Relaxed point defects in CuIn2Mg4AgAlLiS10 (P21)

Each is one defect in a periodic cell, named by the atoms that it adds and removes. Nearby atoms may have rearranged, and its site needn't be the most stable one. Unless it was free, the lattice is the bulk crystal's, which may come from another functional.

Li in place of one S atom (Ag4Al4Cu4In8Li5Mg16S39, charge +3), loosely relaxed in r2SCAN:
80
Lattice="8.0104 -6.4714 0.0352 8.0104 6.4714 0.0352 -1.9286 0 17.0889" pbc="T T T"
In 5.972 3.218 0.868
S 5.981 -0.778 0.973
In 5.913 -3.255 1.069
Cu 9.969 -3.189 1.128
S 13.932 -0.78 1.095
S 1.976 -0.92 1.201
S 9.958 -0.897 1.248
Cu 9.946 3.232 1.258
S 3.898 2.435 2.081
S 8.054 -4.052 2.162
Mg -0.068 -0.04 2.162
Mg 4.013 -0.017 2.168
Mg 7.922 0.035 2.185
S 7.952 2.485 2.249
Mg 11.955 0.023 2.273
S 11.877 2.462 2.34
Mg 4.914 3.417 3.953
Mg 7.564 -3.119 4.267
S 4.238 -0.772 4.513
S 7.774 5.626 4.542
Mg 4.046 -3.247 4.612
S 7.828 -0.758 4.559
Mg 8.088 3.154 4.591
S 12.181 -0.852 4.671
Ag 2.007 -0.608 5.53
Ag 9.955 -0.008 5.632
S 6.037 -4.205 5.736
Al 6 0.044 5.659
Al 14.038 0.016 5.703
S 6.056 2.322 5.743
S 10.05 2.513 5.826
Li 12.005 -2.113 6.97
S 14 -0.804 7.829
S 6.084 -0.736 7.77
Li 6.166 -3.15 7.944
S 1.927 -0.706 8.034
S 10.116 -0.854 8.097
Li 6.317 3.217 8.068
In 10.031 3.296 8.199
S 4.089 2.491 8.744
In 4.072 0.01 9.003
S 4.183 -3.848 9.107
Li 7.999 -0.033 9.149
Li -0.061 -0.045 9.193
In 12.118 0.206 9.18
S 8.086 2.38 9.38
S 7.877 -4.06 9.464
In 10.01 -2.93 9.458
Ag 4.068 3.213 11.305
S 8.058 -1.064 11.406
S -0.011 -0.995 11.405
S 4.066 -0.619 11.366
S 12.042 -0.722 11.45
Al 8.047 3.222 11.494
Al 7.83 -3.322 11.619
Ag 3.934 -3.148 11.593
S 1.819 2.429 12.425
Mg 1.972 -0.061 12.495
Mg 6.11 -0.033 12.544
S 6.172 2.428 12.473
Mg 9.968 -0.037 12.603
S 9.816 2.406 12.613
S 6.055 -4.107 12.66
Mg 14.081 -0.097 12.685
Mg 10.009 -3.257 14.818
S 2.113 -0.795 14.818
Mg 6.117 3.192 14.82
S 5.998 -0.803 14.851
S 10.136 -0.817 14.897
Mg 9.987 3.23 14.916
S 5.947 5.629 14.947
Mg 6.039 -3.247 14.953
S 4.048 2.267 15.727
S 3.992 -4.177 15.894
Cu 4.048 -0.044 15.855
In 0.041 -0.029 15.965
In 8.058 -0.015 16.009
Cu 12.026 -0.006 15.973
S 8.061 -4.016 16.061
S 8.025 2.462 16.148

Li in place of one S atom (Ag4Al4Cu4In8Li5Mg16S39, charge -1), relaxed in r2SCAN:
80
Lattice="8.0104 -6.4714 0.0352 8.0104 6.4714 0.0352 -1.9286 0 17.0889" pbc="T T T"
In 6.097 3.225 1.043
In 5.945 -3.244 1.131
S 6.024 -0.754 1.081
S 14.045 -0.754 1.11
Cu 10.033 -3.19 1.207
S 2.029 -0.919 1.237
S 10.04 -0.884 1.274
Cu 10.036 3.225 1.255
S 8.065 -4.021 2.147
S 4.003 2.44 2.074
Mg 0.003 0.009 2.269
Mg 4.042 0.004 2.308
S 8.106 2.413 2.281
Mg 8.003 -0.07 2.37
Mg 12.065 -0.063 2.388
S 11.927 2.419 2.362
Mg 4.094 2.882 4.439
Mg 8.046 -3.549 4.524
Mg 7.968 3.351 4.546
Mg 4.101 -3.145 4.616
S 4.244 -0.701 4.647
S 8.004 -0.991 4.687
S 12.139 -0.971 4.693
S 7.904 5.808 4.66
Ag 2.048 1.371 5.348
S 5.991 -4.258 5.683
Al 6.137 -0.083 5.701
Al 13.989 -0.063 5.721
S 6.133 2.193 5.657
S 9.999 2.785 5.714
Li 10.142 -2.1 5.87
Ag 10.026 0.39 5.884
S 6.126 -0.836 7.836
S 14.072 -0.835 7.84
In 9.59 -3.822 7.934
S 1.986 -0.597 7.93
Li 6.092 -3.306 8.009
S 10 -0.983 8.026
Li 6.025 3.165 7.955
In 9.981 3.418 8.131
S 4.025 -4.011 9.012
In 12.014 -0.043 9.014
In 4.112 0.056 9.021
S 3.984 2.48 8.997
Li -0.052 -0.106 9.205
Li 8.081 -0.078 9.15
S 8.018 2.447 9.317
S 7.675 -4.218 9.628
S 4.105 -0.714 11.398
S 12.128 -0.68 11.433
Ag 4.012 3.232 11.42
Ag 4.063 -3.278 11.459
S 0.071 -1.033 11.464
S 8.073 -1.019 11.472
Al 8.07 3.18 11.463
Al 7.981 -3.288 11.595
Mg 10.054 -0.073 12.547
Mg 2.047 -0.035 12.508
S 6.228 2.396 12.509
Mg 6.127 -0.062 12.574
Mg 14.141 0.004 12.603
S 1.856 2.414 12.568
S 9.878 2.386 12.569
S 6.16 -4.022 12.728
Mg 6.156 3.222 14.806
Mg 10.074 -3.249 14.887
S 2.183 -0.789 14.863
S 6.032 -0.778 14.929
S 10.188 -0.79 14.907
Mg 10.05 3.228 14.856
S 6.024 5.675 14.906
Mg 6.093 -3.23 14.998
S 4.128 2.328 15.824
S 4.027 -4.144 15.914
In 0.097 -0.016 16.002
Cu 4.089 0.007 15.96
In 8.117 0.012 16.041
Cu 12.108 0.006 15.987
S 8.11 -4.002 16.123
S 8.093 2.497 16.124

Li in place of one S atom (Ag4Al4Cu4In8Li5Mg16S39, charge -3), loosely relaxed in r2SCAN:
80
Lattice="8.0104 -6.4714 0.0352 8.0104 6.4714 0.0352 -1.9286 0 17.0889" pbc="T T T"
S 6.073 -0.645 1.021
In 6.141 -3.167 1.129
S 14.125 -0.63 1.094
In 6.032 3.332 1.129
Cu 10.059 -3.126 1.25
S 2.069 -0.797 1.206
S 10.077 -0.8 1.241
Cu 10.076 3.356 1.247
S 3.978 2.544 2.232
S 8.121 2.535 2.222
S 12.026 2.515 2.207
Mg 0.063 0.121 2.314
Mg 4.1 0.101 2.254
Mg 8.034 0.072 2.304
Mg 12.12 0.071 2.313
S 8.187 -3.905 2.367
Mg 4.258 -3.343 4.51
S 4.29 -0.796 4.513
S 7.92 -0.765 4.596
S 12.36 -0.817 4.578
Mg 3.789 3.18 4.619
Mg 8.013 3.195 4.58
S 8.026 5.727 4.655
Mg 8.479 -3.207 4.801
S 10.129 2.381 5.375
S 6.242 -4.195 5.639
Li 1.961 0.839 5.58
S 5.985 2.286 5.649
Al 6.08 0.022 5.668
Al 14.142 0.021 5.726
Ag 10.169 -0.186 5.766
Ag 2.373 -1.707 6.032
In 9.613 -3.41 7.641
S 6.031 -0.81 7.758
S 14.115 -0.765 7.838
S 2.036 -0.07 7.823
Li 6.013 -3.305 8.005
Li 6.077 3.22 8.044
S 9.956 -0.794 8.169
In 9.393 3.233 8.281
S 3.909 -3.949 8.921
S 3.902 2.775 8.914
In 12.047 0.087 9.02
In 4.166 0.354 8.957
Li 0.002 0.033 9.122
Li 7.947 -0.265 9.282
S 7.79 -4.06 9.516
S 7.324 1.954 9.787
Ag 4.029 -3.222 11.317
S 4.108 -0.621 11.291
Ag 3.926 3.274 11.396
S 8.042 5.4 11.407
Al 7.98 -3.291 11.549
S 12.123 -0.628 11.45
S 8.079 -1.039 11.618
Al 7.833 3.118 11.577
Mg 2.026 -0.065 12.416
Mg 10.065 0.023 12.529
Mg 6.111 0.136 12.452
S 6.127 -4.012 12.646
Mg 14.153 0.008 12.568
S 1.813 2.378 12.582
S 9.797 2.469 12.568
S 6.033 2.561 12.811
S 2.197 -0.717 14.812
S 6.034 -0.689 14.84
Mg 10.069 3.295 14.844
Mg 10.074 -3.168 14.853
Mg 6.117 -3.142 14.885
S 10.22 -0.709 14.899
S 6.059 5.799 14.913
Mg 6.114 3.359 15.043
S 4.085 -4.035 15.862
Cu 4.12 0.096 15.901
S 4.059 2.418 15.902
In 0.141 0.111 15.974
In 8.11 0.076 15.994
Cu 12.127 0.126 15.978
S 8.104 -3.875 16.128
S 8.134 2.568 16.145

Li in place of one S atom (Ag4Al4Cu4In8Li5Mg16S39, charge +2, atomic moments summing to 0.7 μB), loosely relaxed in r2SCAN:
80
Lattice="8.0104 -6.4714 0.0352 8.0104 6.4714 0.0352 -1.9286 0 17.0889" pbc="T T T"
In 5.984 3.232 0.904
S 5.98 -0.77 0.98
In 5.914 -3.246 1.063
Cu 9.954 -3.171 1.149
S 13.942 -0.765 1.073
S 1.972 -0.912 1.191
S 9.97 -0.881 1.236
Cu 9.969 3.241 1.236
S 3.891 2.432 2.079
S 8.045 -4.036 2.176
Mg -0.069 -0.025 2.158
Mg 4.007 -0.021 2.169
Mg 7.931 0.034 2.187
S 7.985 2.484 2.229
Mg 11.971 0.022 2.274
S 11.886 2.466 2.338
Mg 4.79 3.35 4.031
Mg 7.55 -3.127 4.294
S 4.248 -0.751 4.512
S 7.844 -0.766 4.544
S 7.799 5.675 4.537
Mg 4.039 -3.222 4.612
S 12.191 -0.862 4.648
Mg 8.071 3.208 4.556
Ag 2.026 -0.62 5.576
Ag 9.97 0.087 5.569
S 6.005 -4.208 5.738
Al 6.028 0.033 5.666
Al 14.037 0.008 5.706
S 6.092 2.31 5.72
S 10.028 2.599 5.801
Li 11.962 -2.09 7.038
S 6.103 -0.769 7.761
S 14 -0.823 7.815
Li 6.184 -3.188 7.984
S 10.119 -0.768 7.971
S 1.928 -0.714 8.065
Li 6.307 3.186 8.071
In 10.035 3.293 8.214
S 4.128 2.477 8.705
In 4.092 0.048 8.981
S 4.176 -3.86 9.101
Li 8.047 -0.068 9.137
Li -0.078 -0.043 9.209
In 12.089 0.191 9.16
S 8.089 2.361 9.385
S 7.818 -4.129 9.46
In 10.001 -2.842 9.532
S 4.052 -0.629 11.35
S 7.994 -1.059 11.431
S -0.005 -1.03 11.42
S 12.074 -0.702 11.449
Ag 4.074 3.168 11.356
Al 8.056 3.19 11.503
Al 7.86 -3.346 11.578
Ag 3.959 -3.159 11.58
Mg 1.97 -0.067 12.492
S 1.781 2.378 12.527
S 6.19 2.401 12.496
Mg 6.073 -0.05 12.556
Mg 9.965 -0.085 12.554
S 9.839 2.372 12.599
S 6.073 -4.091 12.665
Mg 14.091 -0.069 12.66
Mg 9.99 -3.262 14.844
S 2.118 -0.813 14.823
Mg 6.112 3.193 14.814
Mg 6.048 -3.249 14.94
S 5.981 -0.805 14.875
S 10.133 -0.816 14.882
Mg 9.995 3.213 14.886
S 5.952 5.632 14.929
S 4.045 2.285 15.757
S 3.998 -4.175 15.892
In 0.045 -0.027 15.948
Cu 4.034 -0.023 15.863
In 8.059 -0.009 15.987
Cu 12.031 -0.007 15.951
S 8.044 -4.017 16.095
S 8.034 2.467 16.131

Li in place of one S atom (Ag4Al4Cu4In8Li5Mg16S39, charge -2, atomic moments summing to 0.4 μB), loosely relaxed in r2SCAN:
80
Lattice="8.0104 -6.4714 0.0352 8.0104 6.4714 0.0352 -1.9286 0 17.0889" pbc="T T T"
S 6.038 -0.664 1.021
In 6.084 -3.166 1.143
S 14.034 -0.656 1.07
In 5.963 3.31 1.121
Cu 10.036 -3.129 1.243
S 2.036 -0.804 1.191
S 10.039 -0.803 1.239
Cu 10.049 3.341 1.218
Mg -0.009 0.092 2.233
S 8.078 2.522 2.176
S 11.986 2.529 2.238
S 8.144 -3.924 2.336
Mg 4.068 0.078 2.256
Mg 7.999 0.068 2.298
Mg 12.068 0.075 2.327
S 3.919 2.533 2.288
Mg 7.978 3.247 4.505
Mg 4.149 -3.245 4.55
S 7.88 -0.785 4.592
S 12.256 -0.779 4.621
S 4.183 -0.74 4.556
S 7.956 5.751 4.575
Mg 3.899 3.234 4.66
Mg 8.292 -3.238 4.759
Li 2.087 0.434 5.333
S 10.042 2.451 5.404
S 6.156 -4.185 5.635
Al 6.033 0.021 5.644
S 5.995 2.288 5.621
Al 14.103 0.02 5.702
Ag 10.064 -0.032 5.84
Ag 2.037 -2.052 6.66
In 9.817 -3.393 7.499
S 1.961 0.092 7.694
S 6.176 5.632 7.748
S 6.021 -0.785 7.754
Li 6.157 -3.281 7.972
Li 6.178 3.182 7.963
S 9.984 -0.846 8.172
In 4.098 0.29 8.925
S 4.018 2.726 8.87
S 4.252 -4.172 8.982
In 12.112 -0.098 9.025
Li -0.021 0.095 9.118
Li 7.974 -0.13 9.207
In 10.025 3.649 9.348
S 7.991 -3.973 9.379
S 7.713 2.204 9.555
S 4.088 -0.612 11.292
Ag 4.117 -3.255 11.374
Al 8.056 -3.233 11.447
S -0.035 -0.995 11.415
Ag 3.966 3.223 11.357
S 8.041 -0.973 11.521
S 12.09 -0.687 11.482
Al 7.878 3.177 11.53
Mg 1.99 -0.034 12.419
Mg 6.08 0.038 12.534
Mg 10.023 0.034 12.504
S 1.842 2.418 12.542
S 6.227 -3.994 12.591
Mg 14.086 0.036 12.602
S 9.818 2.486 12.584
S 6.084 2.483 12.688
Mg 10.046 -3.163 14.833
S 2.169 -0.713 14.805
Mg 6.133 -3.169 14.865
S 6.004 -0.716 14.89
S 10.175 -0.703 14.87
Mg 6.085 3.323 14.945
Mg 10.064 3.298 14.868
S 6.016 5.775 14.919
S 4.092 -4.04 15.887
Cu 4.07 0.097 15.905
S 4.033 2.418 15.885
In 0.108 0.089 15.958
In 8.094 0.075 15.997
Cu 12.076 0.11 15.957
S 8.099 -3.897 16.131
S 8.094 2.562 16.112

Li in place of one In atom (Ag4Al4Cu4In7Li5Mg16S40, charge -2), relaxed in r2SCAN:
80
Lattice="8.0104 -6.4714 0.0352 8.0104 6.4714 0.0352 -1.9286 0 17.0889" pbc="T T T"
S 5.99 -0.719 1.035
S 14.02 -0.721 1.065
In 5.991 -3.208 1.154
S 2.008 -0.861 1.213
S 10.017 -0.864 1.244
In 5.992 3.261 1.152
Cu 10.02 3.288 1.232
Cu 10.026 -3.192 1.255
S 8.072 -4 2.248
S 8.085 2.465 2.246
Mg -0.036 0.016 2.27
Mg 4.028 0.023 2.31
Mg 7.966 0.004 2.296
Mg 12.049 0.005 2.329
S 3.928 2.48 2.286
S 11.922 2.468 2.306
Mg 4.041 -3.276 4.643
Mg 8.019 -3.279 4.626
S 4.188 -0.826 4.584
S 7.827 -0.809 4.577
S 12.217 -0.811 4.605
Mg 7.955 3.199 4.599
S 7.845 5.65 4.588
Mg 3.972 3.193 4.694
Ag 2.009 0.111 5.643
S 6.019 -4.241 5.68
Al 6.012 -0.034 5.688
Al 14.029 -0.031 5.722
S 6.015 2.228 5.679
S 9.975 2.517 5.734
S 9.968 -3.885 5.776
Ag 10.024 -0.077 5.754
S 6.061 -0.832 7.794
S 14.105 -0.828 7.83
Li 6.214 -3.309 8.013
Li 6.07 3.163 7.996
Li 9.961 -3.269 8.13
S 9.959 -0.86 8.121
S 1.981 -0.818 8.063
In 10.045 3.198 8.136
S 4.148 -4.055 9.038
In 12.017 -0.083 9.007
In 4.073 0.126 8.994
S 4.06 2.505 8.98
Li -0.014 0.037 9.143
Li 8.026 -0.086 9.172
S 8.024 -4.07 9.385
S 8.027 2.407 9.364
Al 8.075 -3.288 11.412
S 0.081 -1.005 11.432
S 4.113 -0.699 11.389
Ag 4.061 3.192 11.382
Ag 4.107 -3.254 11.463
S 8.067 -1.001 11.486
S 12.147 -0.697 11.452
Al 8.088 3.206 11.471
Mg 10.062 -0.052 12.499
Mg 2.056 -0.001 12.465
Mg 6.124 -0.03 12.55
S 6.264 -4.031 12.613
Mg 14.156 -0.002 12.578
S 1.886 2.438 12.562
S 6.259 2.427 12.566
S 9.911 2.416 12.573
S 2.166 -0.757 14.837
Mg 6.125 -3.219 14.887
Mg 10.057 -3.217 14.867
S 6.007 -0.758 14.91
S 10.179 -0.753 14.884
Mg 6.12 3.248 14.854
Mg 10.064 3.253 14.856
S 6.019 5.708 14.896
S 4.07 -4.094 15.915
Cu 4.068 0.054 15.923
S 4.077 2.378 15.91
In 0.092 0.029 15.976
In 8.101 0.03 16.01
Cu 12.094 0.052 15.953
S 8.098 -3.956 16.141
S 8.094 2.52 16.116

Ag in place of one S atom (Ag5Al4Cu4In8Li4Mg16S39, charge +1), loosely relaxed in r2SCAN:
80
Lattice="8.0104 -6.4714 0.0352 8.0104 6.4714 0.0352 -1.9286 0 17.0889" pbc="T T T"
S 6.02 -0.711 1.026
In 6.007 -3.192 1.118
S 14.01 -0.711 1.063
In 5.993 3.279 1.12
Cu 10.019 -3.167 1.221
S 2.009 -0.863 1.208
Cu 10.021 3.288 1.231
S 10.018 -0.855 1.252
Mg -0.031 0.043 2.184
Mg 4.036 0.045 2.206
S 8.101 -3.973 2.283
Mg 7.984 0.038 2.256
Mg 12.04 0.038 2.279
S 3.9 2.5 2.295
S 8.077 2.492 2.254
S 11.938 2.491 2.3
S 4.256 -0.774 4.526
Mg 4.089 -3.272 4.586
Mg 7.899 -3.177 4.558
S 12.191 -0.755 4.623
S 7.857 -0.747 4.606
Mg 7.909 3.216 4.556
Mg 4.091 3.28 4.588
S 7.791 5.715 4.555
Ag 2.024 -1.014 5.576
S 6.038 -4.189 5.742
Al 6.027 0.021 5.705
Al 14.003 0.02 5.749
Ag 10.026 0.062 5.669
Ag 1.929 1.685 5.675
S 5.988 2.282 5.734
S 9.974 2.658 5.759
S 6.062 -0.785 7.806
S 14.101 -0.794 7.845
Li 6.106 -3.232 8.011
In 9.973 -3.236 7.952
Li 6.111 3.231 8.003
S 9.974 -0.765 8.068
S 1.964 -0.728 8.094
In 9.995 3.24 8.22
S 4.068 2.524 9.028
S 4.107 -4.02 9.06
In 12.084 -0.027 9.088
In 4.099 0.065 9.068
Li -0.056 0.029 9.191
Li 7.983 -0.046 9.205
S 8.016 -4.006 9.323
S 7.992 2.423 9.376
S 0.081 -0.982 11.413
S 8.099 -0.97 11.45
S 4.124 -0.68 11.409
Ag 4.09 -3.235 11.519
Al 8.111 -3.229 11.461
S 12.133 -0.685 11.457
Ag 4.079 3.233 11.509
Al 8.081 3.231 11.509
S 6.284 -4.03 12.541
Mg 2.046 -0.021 12.514
S 1.896 2.434 12.535
Mg 6.155 -0.025 12.58
Mg 10.059 -0.012 12.554
Mg 14.165 -0.011 12.611
S 6.253 2.432 12.565
S 9.907 2.445 12.581
Mg 6.134 -3.225 14.859
Mg 10.052 -3.216 14.876
S 2.175 -0.761 14.854
S 6.014 -0.769 14.901
S 10.179 -0.759 14.891
Mg 6.117 3.248 14.88
Mg 10.063 3.253 14.893
S 6.011 5.706 14.899
S 4.09 -4.105 15.908
Cu 4.085 0.054 15.911
Cu 12.088 0.052 15.946
S 4.066 2.368 15.911
In 0.09 0.026 15.962
In 8.098 0.029 16.009
S 8.09 -3.962 16.13
S 8.088 2.513 16.128

Ag in place of one S atom (Ag5Al4Cu4In8Li4Mg16S39, charge +3), loosely relaxed in r2SCAN:
80
Lattice="8.0104 -6.4714 0.0352 8.0104 6.4714 0.0352 -1.9286 0 17.0889" pbc="T T T"
S 6.102 -0.578 0.999
In 6.149 3.148 0.972
In 6.117 -3.031 1.132
S 14.077 -0.777 1.104
Mg 12.062 0.567 1.072
Cu 10.102 -3.135 1.209
S 2.037 -0.821 1.211
S 10.095 -0.819 1.151
Cu 10.127 3.329 1.219
Mg 0.021 0.153 2.137
Mg 4.084 0.043 2.161
Mg 8.11 0.101 2.209
S 8.163 -3.896 2.263
S 8.188 2.541 2.253
S 3.98 2.608 2.322
S 12.053 2.629 2.323
Ag 5.348 4.535 3.427
S 7.457 5.617 4.447
S 7.752 -0.74 4.501
Mg 4.01 -3.153 4.626
Mg 7.953 -3.151 4.556
S 4.061 -0.574 4.611
Mg 7.944 3.126 4.601
Mg 3.858 2.049 4.708
Al 6.014 -0.005 5.731
S 6.022 -4.08 5.762
S 9.802 -4.012 5.831
Ag 1.582 -0.087 5.769
S 5.997 2.258 5.773
S 9.987 2.66 5.781
Ag 9.455 0.252 5.972
Al 14.625 0.324 6.16
S 6.088 -0.808 7.813
S 6.148 5.666 7.918
Li 6.157 3.185 8.041
Li 6.142 -3.197 8.074
S 1.938 -0.781 8.132
S 10.062 -0.812 8.083
In 10.001 -3.273 8.231
In 10.006 3.224 8.236
S 4.14 -3.993 9.079
In 4.091 0 9.063
S 4.132 2.458 9.061
Li 8.041 -0.086 9.232
In 12.102 0.035 9.163
Li 0.014 -0.04 9.346
S 7.993 -4.072 9.394
S 8.019 2.368 9.385
S 4.093 -0.737 11.392
Al 8.079 -3.284 11.531
S 0.076 -1.049 11.495
S 8.099 -1.03 11.47
S 12.132 -0.758 11.473
Ag 4.096 3.165 11.542
Al 8.1 3.169 11.52
Ag 4.092 -3.272 11.565
Mg 6.124 -0.072 12.513
Mg 2.047 -0.05 12.524
S 1.898 2.4 12.549
S 6.255 -4.104 12.579
Mg 10.063 -0.058 12.551
Mg 14.146 -0.074 12.635
S 6.276 2.371 12.578
S 9.923 2.384 12.592
S 5.895 -0.869 14.819
Mg 6.175 3.247 14.842
Mg 6.101 -3.321 14.873
Mg 10.037 -3.217 14.857
S 2.143 -0.802 14.863
S 10.15 -0.76 14.923
Mg 10.045 3.223 14.873
S 5.98 5.694 14.949
Cu 4.041 0.033 15.84
S 4.092 2.334 15.798
In 7.932 -0.052 15.85
In 0.087 0.034 15.946
S 4.035 -4.125 15.999
Cu 12.054 0.043 15.991
S 8.096 -3.96 16.141
S 8.105 2.441 16.152

Ag in place of one S atom (Ag5Al4Cu4In8Li4Mg16S39, charge -1), relaxed in r2SCAN:
80
Lattice="8.0104 -6.4714 0.0352 8.0104 6.4714 0.0352 -1.9286 0 17.0889" pbc="T T T"
In 5.946 -3.15 1.136
S 5.999 -0.667 1.068
S 14.045 -0.673 1.072
In 6.059 3.311 1.071
Cu 10.03 -3.101 1.193
S 2.024 -0.835 1.208
Cu 10.031 3.315 1.249
S 10.041 -0.795 1.274
S 8.07 -3.957 2.127
S 3.968 2.515 2.115
Mg -0.003 0.068 2.244
Mg 4.023 0.072 2.306
Mg 7.983 0.084 2.3
Mg 12.079 0.105 2.315
S 8.094 2.55 2.292
S 11.923 2.568 2.383
Mg 4.077 3.178 4.435
Mg 8.049 -3.312 4.455
S 7.794 -0.809 4.57
S 12.334 -0.767 4.567
Mg 8.007 3.388 4.613
Mg 4.043 -3.088 4.694
S 4.047 -0.586 4.68
S 8.05 5.887 4.65
Ag 2.012 1.238 5.238
Ag 10.053 0.11 5.592
S 6.059 -4.141 5.665
Al 5.996 0.043 5.67
Al 14.119 0.062 5.684
S 6.056 2.308 5.65
S 9.987 2.607 5.754
Ag 10.084 -2.644 6.077
S 6.113 5.615 7.731
S 6.119 -0.845 7.764
Li 6.125 -3.314 7.995
S 9.99 -1.018 7.998
In 1.649 2.053 8.011
Li 6.005 3.13 7.973
S 2.015 -0.805 8.099
In 9.985 3.205 8.184
In 12.04 -0.155 8.943
S 12.089 2.339 9.042
Li 8.066 -0.158 9.128
In 4.173 -0.078 9.095
S 4.036 2.354 9.108
Li -0.098 -0.223 9.254
S 7.974 2.344 9.364
S 7.643 -4.28 9.644
Ag 4.074 -3.387 11.434
S 12.14 -0.735 11.391
S 0.067 -1.091 11.5
S 8.072 -1.059 11.465
S 4.131 -0.815 11.464
Al 8.061 3.122 11.491
Ag 4.037 3.189 11.504
Al 7.98 -3.325 11.599
Mg 2.055 -0.071 12.503
Mg 10.069 -0.103 12.507
Mg 6.146 -0.092 12.6
Mg 14.131 -0.018 12.585
S 1.853 2.377 12.575
S 6.237 2.359 12.58
S 9.885 2.352 12.581
S 6.17 -4.049 12.752
Mg 6.157 3.252 14.847
Mg 10.081 -3.224 14.873
S 2.185 -0.765 14.866
S 10.197 -0.766 14.887
Mg 10.049 3.253 14.85
S 6.021 5.703 14.899
Mg 6.095 -3.206 15.002
S 6.029 -0.757 14.957
S 4.025 -4.09 15.93
Cu 4.078 0.068 15.945
S 4.118 2.383 15.86
In 0.096 0.039 15.972
In 8.128 0.048 16.022
Cu 12.108 0.063 15.953
S 8.121 -3.949 16.123
S 8.105 2.534 16.142

Ag in place of one S atom (Ag5Al4Cu4In8Li4Mg16S39, charge -3), loosely relaxed in r2SCAN:
80
Lattice="8.0104 -6.4714 0.0352 8.0104 6.4714 0.0352 -1.9286 0 17.0889" pbc="T T T"
S 6.038 -0.885 0.981
In 6.087 -3.455 1.064
S 1.691 -0.894 1.152
Cu 9.761 3.26 1.182
Cu 10.234 -3.237 1.314
S 10.051 -0.897 1.31
S 13.67 0.371 1.294
In 5.765 3.266 1.536
S 3.865 -3.281 2.189
S 8.044 2.222 2.238
S 8.225 -3.888 2.318
Mg 3.945 -0.624 2.299
Mg 7.894 -0.189 2.342
S 3.743 1.835 2.298
Mg 7.852 -6.305 2.356
Mg 11.361 0.812 2.531
Ag 13.26 -1.216 3.378
Mg 4.167 2.943 4.424
Mg 8.013 -3.282 4.634
Mg 8.261 2.805 4.624
S 7.896 5.448 4.576
Mg 4.148 -3.361 4.654
S 7.805 -0.901 4.686
S 10.385 1.503 4.746
S 4.12 -0.924 4.813
Ag 11.513 -0.693 5.428
S 6.129 -4.369 5.706
S 10.085 -3.938 5.717
Al 14.066 -0.2 5.729
Al 6.01 -0.123 5.741
S 6.099 2.135 5.717
Ag 1.904 -0.021 5.786
In 9.59 3.219 7.553
S 10.156 -0.791 7.806
S 6.12 -0.847 7.902
S 6.181 5.643 7.896
Li 6.047 -3.319 7.972
Li 6.185 3.159 7.981
In 10.103 -3.255 8.09
S 1.987 -0.682 8.231
S 3.91 -3.955 8.832
In 12.126 0.105 9
In 4.113 0.001 9.088
Li 8.108 -0.007 9.117
S 4.173 2.494 9.112
Li 0.02 0.043 9.248
S 8.065 -3.957 9.355
S 7.891 2.362 9.532
Ag 4.027 -3.226 11.246
S 12.091 -0.592 11.416
Al 8.115 -3.194 11.483
S 0.029 -0.938 11.509
S 8.116 -0.93 11.458
S 4.14 -0.651 11.503
Al 8.025 3.248 11.535
Ag 4.096 3.317 11.536
S 6.247 -3.974 12.486
Mg 2.033 0.017 12.545
Mg 6.175 0.089 12.585
Mg 10.052 0.072 12.584
S 1.897 2.486 12.582
S 9.899 2.522 12.596
Mg 14.092 0.03 12.655
S 6.218 2.532 12.726
Mg 6.13 -3.108 14.785
S 6.002 -0.67 14.903
S 10.147 -0.742 14.91
S 2.094 -0.646 14.911
Mg 10.032 3.368 14.884
S 5.897 5.762 14.95
Mg 10.084 -3.208 14.968
Mg 6.031 3.29 15.066
S 4.093 -3.999 15.687
In -0.021 0.116 16.025
Cu 4.067 0.145 16.013
Cu 11.982 0.135 16.04
S 8.036 -3.873 16.118
In 8.082 0.019 16.101
S 4.017 2.453 16.109
S 8.104 2.506 16.111

Ag in place of one S atom (Ag5Al4Cu4In8Li4Mg16S39, charge +2, atomic moments summing to 0.5 μB), loosely relaxed in r2SCAN:
80
Lattice="8.0104 -6.4714 0.0352 8.0104 6.4714 0.0352 -1.9286 0 17.0889" pbc="T T T"
S 14.019 -0.799 0.934
S 6.045 -0.664 1.009
In 6.094 3.136 0.971
In 6.088 -3.13 1.094
Cu 9.989 -3.217 1.189
S 1.959 -0.855 1.242
S 10.02 -0.888 1.183
Cu 10.062 3.298 1.215
Mg 12.014 0.377 1.494
Mg 4.038 -0.085 2.213
Mg -0.115 0.032 2.196
Mg 8.025 0.048 2.243
S 3.9 2.476 2.248
S 8.126 2.483 2.235
S 8.1 -4.004 2.272
S 12.002 2.616 2.332
Ag 12.995 -2.066 3.418
S 6.938 5.507 4.31
S 7.789 -0.797 4.528
Mg 7.961 -3.225 4.579
Mg 7.875 3.224 4.556
Mg 4.044 -3.171 4.668
S 4.071 -0.588 4.682
Mg 3.974 1.979 4.693
S 10.04 -3.63 5.743
S 9.943 2.701 5.725
S 6.034 -4.085 5.775
Al 6.064 -0.06 5.763
S 6.074 2.183 5.817
Ag 9.491 0.268 5.977
Ag 1.512 0.385 6.039
Al 6.908 -6.129 6.151
S 6.151 -0.828 7.864
Li 6.187 -3.215 8.041
Li 6.179 3.249 8.027
S 6.205 5.693 7.955
S 10.09 -0.719 8.14
In 10.083 -3.184 8.209
S 2.038 -0.765 8.17
In 10.03 3.243 8.169
S 4.16 -3.95 9.058
In 4.167 0.005 9.11
In 12.194 0.073 9.134
S 4.181 2.468 9.064
Li 8.059 -0.033 9.24
Li 0.064 -0.027 9.312
S 8.077 -4.045 9.352
S 8.051 2.409 9.366
Ag 4.104 -3.254 11.539
Al 8.115 -3.269 11.489
S 0.111 -1.022 11.482
S 8.105 -1.014 11.456
S 4.133 -0.712 11.453
S 12.155 -0.713 11.464
Ag 4.119 3.216 11.525
Al 8.129 3.199 11.497
S 6.288 -4.086 12.534
Mg 2.066 -0.038 12.545
Mg 10.073 -0.043 12.519
S 1.925 2.412 12.524
Mg 14.176 -0.06 12.616
Mg 6.166 -0.049 12.554
S 6.302 2.394 12.552
S 9.939 2.401 12.579
Mg 6.113 -3.294 14.829
Mg 10.037 -3.23 14.839
Mg 6.159 3.238 14.829
S 2.125 -0.805 14.881
S 5.936 -0.843 14.854
S 10.134 -0.778 14.866
Mg 10.039 3.219 14.87
S 5.99 5.684 14.906
S 4.082 2.31 15.784
S 4.06 -4.115 15.918
Cu 4.039 0.007 15.86
In 7.994 -0.029 15.894
Cu 12.04 0.057 15.886
In 0.056 0.01 15.976
S 8.085 -3.98 16.108
S 8.087 2.455 16.138
